Relaxed surfaces of Ni3Se8 (R-3)

Miller indices refer to the conventional cell with roughly a = 8.5 Å, c = 10.1 Å. A slab's termination, or an adsorbate's site, needn't be the most stable one. Unless it was free, the lattice is the bulk crystal's, which may come from another functional.

A (10-11) slab (6 Ni and 16 Se atoms), relaxed in RPBE with the first 11 atoms held:
22
Lattice="6.0374 0 0 -0.0944 6.0334 0 0 0 24.4827" pbc="T T F"
Se 3.73 0.562 5.726
Se 5.327 3.83 5.686
Ni 5.782 5.996 6.61
Se 0.48 2.257 7.054
Se 2.097 5.348 7.058
Se 5.065 5.142 8.748
Se 3.535 2.131 8.841
Ni 5.819 2.844 9.479
Ni 2.753 5.861 9.479
Se 2.066 3.556 10.116
Se 0.536 0.546 10.21
Se 3.521 0.421 11.827
Se 5.108 3.499 11.782
Ni 5.707 5.77 12.47
Se 0.308 2.007 13.223
Se 1.948 5.152 13.194
Se 4.962 4.93 15.02
Ni 5.795 2.612 15.501
Ni 2.626 5.666 15.483
Se 3.614 1.781 16.19
Se 0.521 0.408 16.267
Se 1.867 3.519 16.345

A (10-11) slab with OH added as an adsorbate (1 H, 6 Ni, 1 O and 16 Se atoms), relaxed in RPBE with the first 11 atoms held:
24
Lattice="-0.0944 6.0334 0 -6.0374 0 0 0 0 24.4827" pbc="T T F"
Se -4.116 3.601 5.638
Se -5.463 0.491 5.734
Se -2.369 1.867 5.808
Ni -0.186 2.696 6.501
Ni -3.358 5.752 6.516
Se -1.024 5.021 6.999
Se -5.659 2.078 8.765
Se -4.051 5.171 8.773
Ni -0.308 5.817 9.488
Se -2.508 0.431 10.202
Se -0.9 3.524 10.21
Se -5.485 0.598 11.758
Se -3.983 3.605 11.901
Ni -0.232 2.893 12.549
Ni -3.277 5.908 12.521
Se -2.528 2.173 13.194
Se -0.974 5.18 13.159
Se -5.566 2.215 14.884
Se -3.914 5.378 14.924
Ni -0.23 5.996 15.353
Se -2.266 0.53 16.33
Se -0.667 3.914 16.4
H -4.725 4.209 17.573
O -5.554 3.755 17.823

A (10-11) slab with OH added as an adsorbate (1 H, 6 Ni, 1 O and 16 Se atoms), relaxed in RPBE with the first 11 atoms held:
24
Lattice="-0.0944 6.0334 0 -6.0374 0 0 0 0 24.4827" pbc="T T F"
Se -4.116 3.601 5.638
Se -5.463 0.491 5.734
Se -2.369 1.867 5.808
Ni -0.186 2.696 6.501
Ni -3.358 5.752 6.516
Se -1.024 5.021 6.999
Se -5.659 2.078 8.765
Se -4.051 5.171 8.773
Ni -0.308 5.817 9.488
Se -2.508 0.431 10.202
Se -0.9 3.524 10.21
Se -5.474 0.572 11.752
Se -3.947 3.58 11.924
Ni -0.192 2.863 12.516
Ni -3.244 5.882 12.541
Se -2.447 2.138 13.183
Se -0.931 5.139 13.176
Se -5.553 2.207 14.884
Se -3.941 5.385 14.864
Ni -0.229 5.937 15.376
Se -2.199 0.62 16.289
Se -0.372 3.801 16.461
H -2.401 4.813 17.694
O -2.653 5.752 17.844

A (10-11) slab with OH added as an adsorbate (1 H, 6 Ni, 1 O and 16 Se atoms, net moment 1 μB), relaxed in RPBE with the first 11 atoms held:
24
Lattice="-0.0944 6.0334 0 -6.0374 0 0 0 0 24.4827" pbc="T T F"
Se -4.116 3.601 5.638
Se -5.463 0.491 5.734
Se -2.369 1.867 5.808
Ni -0.186 2.696 6.501
Ni -3.358 5.752 6.516
Se -1.024 5.021 6.999
Se -5.659 2.078 8.765
Se -4.051 5.171 8.773
Ni -0.308 5.817 9.488
Se -2.508 0.431 10.202
Se -0.9 3.524 10.21
Se -5.48 0.571 11.745
Se -3.93 3.566 11.855
Ni -0.189 2.852 12.504
Ni -3.267 5.885 12.508
Se -2.499 2.133 13.174
Se -0.927 5.165 13.232
Se -5.543 2.203 14.771
Se -3.929 5.277 14.813
Ni -0.24 5.87 15.419
Se -0.82 3.605 16.13
Se -2.356 0.35 16.283
O -5.77 0.405 17.189
H -5.815 5.647 17.756

A (10-11) slab with O2H added as an adsorbate (1 H, 6 Ni, 2 O and 16 Se atoms), relaxed in RPBE with the first 11 atoms held:
25
Lattice="-0.0944 6.0334 0 -6.0374 0 0 0 0 24.4827" pbc="T T F"
Se -4.116 3.601 5.638
Se -5.463 0.491 5.734
Se -2.369 1.867 5.808
Ni -0.186 2.696 6.501
Ni -3.358 5.752 6.516
Se -1.024 5.021 6.999
Se -5.659 2.078 8.765
Se -4.051 5.171 8.773
Ni -0.308 5.817 9.488
Se -2.508 0.431 10.202
Se -0.9 3.524 10.21
Se -5.476 0.579 11.752
Se -3.942 3.593 11.93
Ni -0.181 2.875 12.515
Ni -3.251 5.883 12.55
Se -2.442 2.137 13.181
Se -0.939 5.161 13.176
Se -5.515 2.274 14.874
Se -3.956 5.398 14.92
Ni -0.244 6.005 15.368
Se -2.208 0.751 16.213
Se -0.532 3.821 16.368
O -2.391 5.837 17.856
H -4.181 5.492 18.403
O -3.482 0.203 18.608

A (10-11) slab with O2H added as an adsorbate (1 H, 6 Ni, 2 O and 16 Se atoms, net moment 0.9 μB), relaxed in RPBE with the first 11 atoms held:
25
Lattice="-0.0944 6.0334 0 -6.0374 0 0 0 0 24.4827" pbc="T T F"
Se -4.116 3.601 5.638
Se -5.463 0.491 5.734
Se -2.369 1.867 5.808
Ni -0.186 2.696 6.501
Ni -3.358 5.752 6.516
Se -1.024 5.021 6.999
Se -5.659 2.078 8.765
Se -4.051 5.171 8.773
Ni -0.308 5.817 9.488
Se -2.508 0.431 10.202
Se -0.9 3.524 10.21
Se -5.49 0.576 11.749
Se -3.939 3.579 11.865
Ni -0.184 2.857 12.496
Ni -3.272 5.892 12.515
Se -2.497 2.132 13.159
Se -0.94 5.169 13.249
Se -5.561 2.266 14.789
Se -3.949 5.335 14.851
Ni -0.231 5.957 15.458
Se -0.976 3.694 16.002
Se -2.384 0.466 16.289
O -5.721 0.596 17.228
H -4.545 5.599 18.172
O -5.524 5.669 18.232
